Relaxed structures from a DFT study of CH2 adsorbed on Si-terminated tetragonal WSi2(112)

They can include metastable forms and reference structures, such as a clean host or a free molecule. Learned potentials proposed many of the starting structures, and made any amorphous part.

A slab (CH2Si60W24), relaxed in rev-vdW-DF2 with the first 48 atoms held:
87
Lattice="12.8777 0 0 -3.2607 9.6582 0 0 0 22.5" pbc="T T F"
Si 3.079 3.092 6
Si 9.518 3.092 6
Si -0.154 6.311 6
Si 6.285 6.311 6
Si 3.051 9.531 6
Si 9.49 9.531 6
Si 5.51 2.3 6.67
Si 11.949 2.3 6.67
Si 2.276 5.519 6.67
Si 8.715 5.519 6.67
Si -0.957 8.739 6.67
Si 5.482 8.739 6.67
W 1.479 1.485 7.322
W 7.918 1.485 7.322
W 4.685 4.705 7.322
W 11.124 4.705 7.322
W 1.451 7.924 7.322
W 7.89 7.924 7.322
Si 3.887 0.671 7.973
Si 10.326 0.671 7.973
Si 0.654 3.89 7.973
Si 7.093 3.89 7.973
Si 3.86 7.109 7.973
Si 10.299 7.109 7.973
Si 3.085 3.098 8.643
Si 9.524 3.098 8.643
Si -0.148 6.317 8.643
Si 6.29 6.317 8.643
Si 3.057 9.537 8.643
Si 9.496 9.537 8.643
W 5.493 2.283 9.294
W 11.932 2.283 9.294
W 2.26 5.503 9.294
W 8.699 5.503 9.294
W -0.973 8.722 9.294
W 5.465 8.722 9.294
Si 1.462 1.468 9.946
Si 7.901 1.468 9.946
Si 4.668 4.688 9.946
Si 11.107 4.688 9.946
Si 1.435 7.907 9.946
Si 7.874 7.907 9.946
Si 3.893 0.676 10.616
Si 10.332 0.676 10.616
Si 0.66 3.896 10.616
Si 7.099 3.896 10.616
Si 3.866 7.115 10.616
Si 10.304 7.115 10.616
W 3.075 3.087 11.279
W 9.513 3.091 11.273
W -0.162 6.31 11.27
W 6.28 6.309 11.273
W 3.042 9.53 11.272
W 9.494 9.526 11.283
Si 5.502 2.287 11.884
Si 11.954 2.293 11.879
Si 2.271 5.523 11.879
Si 8.711 5.508 11.873
Si -0.942 8.734 11.897
Si 5.479 8.736 11.878
Si 11.086 4.693 12.749
Si 7.847 7.909 12.739
Si 1.454 1.47 12.763
Si 7.884 1.48 12.752
Si 4.649 4.703 12.753
Si 1.407 7.913 12.782
W 3.932 0.707 13.235
W 10.357 0.708 13.178
W 0.689 3.923 13.179
W 7.131 3.928 13.18
W 3.895 7.144 13.178
W 10.331 7.129 13.175
Si 3.032 3.115 13.888
Si 9.459 3.103 13.889
Si -0.205 6.319 13.888
Si 6.232 6.327 13.893
Si 3.018 9.544 13.874
Si 9.385 9.544 13.886
Si 5.409 2.576 14.373
Si 11.813 2.579 14.377
Si 2.171 5.755 14.385
Si 8.604 5.77 14.366
Si -1.254 8.984 14.401
Si 5.375 8.981 14.387
C 3.286 0.075 15.432
H 0.728 9.06 15.933
H 2.98 0.912 16.07

A slab (CH2Si60W24), relaxed in rev-vdW-DF2 with the first 48 atoms held:
87
Lattice="12.8777 0 0 -3.2607 9.6582 0 0 0 22.5" pbc="T T F"
Si 3.079 3.092 6
Si 9.518 3.092 6
Si -0.154 6.311 6
Si 6.285 6.311 6
Si 3.051 9.531 6
Si 9.49 9.531 6
Si 5.51 2.3 6.67
Si 11.949 2.3 6.67
Si 2.276 5.519 6.67
Si 8.715 5.519 6.67
Si -0.957 8.739 6.67
Si 5.482 8.739 6.67
W 1.479 1.485 7.322
W 7.918 1.485 7.322
W 4.685 4.705 7.322
W 11.124 4.705 7.322
W 1.451 7.924 7.322
W 7.89 7.924 7.322
Si 3.887 0.671 7.973
Si 10.326 0.671 7.973
Si 0.654 3.89 7.973
Si 7.093 3.89 7.973
Si 3.86 7.109 7.973
Si 10.299 7.109 7.973
Si 3.085 3.098 8.643
Si 9.524 3.098 8.643
Si -0.148 6.317 8.643
Si 6.29 6.317 8.643
Si 3.057 9.537 8.643
Si 9.496 9.537 8.643
W 5.493 2.283 9.294
W 11.932 2.283 9.294
W 2.26 5.503 9.294
W 8.699 5.503 9.294
W -0.973 8.722 9.294
W 5.465 8.722 9.294
Si 1.462 1.468 9.946
Si 7.901 1.468 9.946
Si 4.668 4.688 9.946
Si 11.107 4.688 9.946
Si 1.435 7.907 9.946
Si 7.874 7.907 9.946
Si 3.893 0.676 10.616
Si 10.332 0.676 10.616
Si 0.66 3.896 10.616
Si 7.099 3.896 10.616
Si 3.866 7.115 10.616
Si 10.304 7.115 10.616
W 3.081 3.086 11.289
W 9.508 3.09 11.268
W -0.14 6.327 11.342
W 6.283 6.303 11.27
W 3.045 9.532 11.271
W 9.483 9.527 11.271
Si 5.509 2.289 11.879
Si 11.933 2.29 11.878
Si 2.265 5.513 11.899
Si 8.712 5.509 11.879
Si -0.962 8.732 11.883
Si 5.483 8.741 11.873
Si 1.432 1.472 12.748
Si 4.671 4.685 12.729
Si 11.069 4.673 12.739
Si 1.46 7.955 12.659
Si 7.882 1.467 12.766
Si 7.857 7.904 12.753
W 0.669 3.895 13.146
W 3.914 0.705 13.189
W 10.352 0.699 13.184
W 7.12 3.92 13.185
W 3.902 7.133 13.167
W 10.341 7.142 13.192
Si 3.029 3.106 13.91
Si 9.468 3.097 13.892
Si 6.235 6.311 13.886
Si 3.002 9.511 13.89
Si 9.416 9.549 13.883
Si -0.283 6.178 13.995
Si 5.454 2.463 14.38
Si 11.849 2.529 14.383
Si 2.324 5.614 14.419
Si 8.62 5.737 14.383
Si 5.407 8.902 14.367
Si -1.132 9.027 14.355
C 0.943 6.346 15.494
H 1.121 7.333 15.948
H 0.546 5.624 16.226
